Relaxed surfaces of ScZrHf2N4 (P4/mmm)

Miller indices refer to the conventional cell with roughly a = 3.2 Å, c = 9.1 Å. A slab's termination, or an adsorbate's site, needn't be the most stable one. Unless it was free, the lattice is the bulk crystal's, which may come from another functional.

A (001) slab (4 Hf, 8 N, 2 Sc and 2 Zr atoms), relaxed in r2SCAN with the first 8 atoms held:
16
Lattice="3.2052 0 0 0 3.2052 0 0 0 30.8082" pbc="T T F"
N 0 0 11.955
Hf 1.603 1.603 11.966
Zr 0 0 14.258
N 1.603 1.603 14.258
Hf 1.603 1.603 16.55
N 0 0 16.562
Sc 0 0 18.783
N 1.603 1.603 18.783
N 0 0 7.45
Hf 1.603 1.603 7.615
N 1.603 1.603 9.705
Sc 0 0 9.752
N 0 0 21.005
Hf 1.603 1.603 21.014
Zr 0 0 23.204
N 1.603 1.603 23.361

A (001) slab (4 Hf, 8 N, 2 Sc and 2 Zr atoms), relaxed in r2SCAN with the first 8 atoms held:
16
Lattice="3.2052 0 0 0 3.2052 0 0 0 30.8784" pbc="T T F"
Zr 0 0 12.025
N 1.603 1.603 12.025
N 0 0 14.328
Hf 1.603 1.603 14.317
Sc 0 0 16.55
N 1.603 1.603 16.55
N 0 0 18.772
Hf 1.603 1.603 18.783
Sc 0 0 7.539
N 1.603 1.603 7.537
N 0 0 9.688
Hf 1.603 1.603 9.742
Zr 0 0 21.061
N 1.603 1.603 21.079
Hf 1.603 1.603 23.225
N 0 0 23.437

A (110) slab (10 Hf, 20 N, 5 Sc and 5 Zr atoms), relaxed in r2SCAN:
40
Lattice="4.5328 0 0 0 9.05 0 0 0 24.0656" pbc="T T F"
N 2.266 4.525 7.35
N 2.266 0 7.507
N 0 2.223 7.486
N 0 6.827 7.486
Sc 0 0 7.56
Hf 2.266 2.254 7.619
Zr 0 4.525 7.587
Hf 2.266 6.796 7.619
Zr 2.266 4.525 9.722
N 0 0 9.752
Sc 2.266 0 9.778
Hf 0 2.246 9.772
N 2.266 2.216 9.766
N 0 4.525 9.769
Hf 0 6.804 9.772
N 2.266 6.834 9.766
Sc 0 0 12.033
N 2.266 0 12.033
N 0 2.213 12.033
Hf 2.266 2.247 12.033
Zr 0 4.525 12.033
N 2.266 4.525 12.033
N 0 6.837 12.033
Hf 2.266 6.803 12.033
N 0 0 14.314
Sc 2.266 0 14.288
Hf 0 2.246 14.293
N 2.266 2.216 14.299
N 0 4.525 14.297
Zr 2.266 4.525 14.344
Hf 0 6.804 14.293
N 2.266 6.834 14.299
Hf 2.266 2.254 16.446
Hf 2.266 6.796 16.446
Sc 0 0 16.506
Zr 0 4.525 16.479
N 2.266 0 16.559
N 0 2.223 16.58
N 0 6.827 16.58
N 2.266 4.525 16.716

A (111) slab (20 Hf, 40 N, 10 Sc and 10 Zr atoms), relaxed in r2SCAN:
80
Lattice="4.5328 0 0 0 18.6589 0 0 0 25.9926" pbc="T T F"
N 2.266 4.656 7.436
Zr 0 4.58 7.568
N 0 6.653 8.081
N 2.266 16.072 8.102
Hf 2.266 6.663 8.202
Hf 0 16.092 8.198
N 2.266 8.812 8.623
Sc 0 8.79 8.703
N 0 18.098 8.661
Sc 2.266 18.116 8.733
Hf 0 1.562 9.214
N 2.266 1.564 9.207
N 0 10.923 9.174
Hf 2.266 10.914 9.295
Zr 2.266 3.741 9.513
N 0 3.844 9.628
N 2.266 13.1 9.627
Zr 0 13.07 9.727
Hf 2.266 15.248 10.145
N 2.266 6.062 10.233
N 0 15.416 10.196
Hf 0 6.041 10.262
N 0 8.244 10.811
N 2.266 17.578 10.817
Sc 2.266 8.229 10.855
Sc 0 17.547 10.873
N 0 1.069 11.337
Hf 2.266 1.083 11.412
Hf 0 10.398 11.402
N 2.266 10.379 11.36
Zr 0 3.309 11.802
N 2.266 3.297 11.813
N 0 12.589 11.908
Zr 2.266 12.616 11.908
N 0 5.524 12.446
Hf 2.266 5.497 12.441
Hf 0 14.821 12.371
N 2.266 14.864 12.42
Sc 0 7.678 12.996
N 2.266 7.678 12.996
N 0 17.007 12.996
Sc 2.266 17.007 12.996
N 0 9.832 13.547
Hf 0 0.535 13.621
N 2.266 0.491 13.573
Hf 2.266 9.859 13.552
Zr 2.266 2.739 14.084
N 0 2.767 14.085
Zr 0 12.047 14.191
N 2.266 12.058 14.179
Hf 0 4.958 14.591
N 2.266 4.977 14.633
Hf 2.266 14.272 14.58
N 0 14.286 14.655
Sc 2.266 7.126 15.138
Sc 0 16.468 15.12
N 0 7.111 15.182
N 2.266 16.436 15.176
Hf 0 9.314 15.73
Hf 2.266 0.108 15.847
N 2.266 9.293 15.76
N 0 18.598 15.797
Zr 0 2.285 16.266
N 2.266 2.256 16.365
N 0 11.512 16.365
Zr 2.266 11.615 16.48
Hf 2.266 4.441 16.697
N 0 4.432 16.819
Hf 0 13.793 16.778
N 2.266 13.792 16.786
Sc 0 6.565 17.29
N 0 15.916 17.332
Sc 2.266 15.898 17.26
N 2.266 6.543 17.37
Hf 2.266 8.693 17.79
Hf 0 17.922 17.795
N 0 8.702 17.911
N 2.266 17.942 17.89
Zr 0 10.775 18.424
N 2.266 10.7 18.557
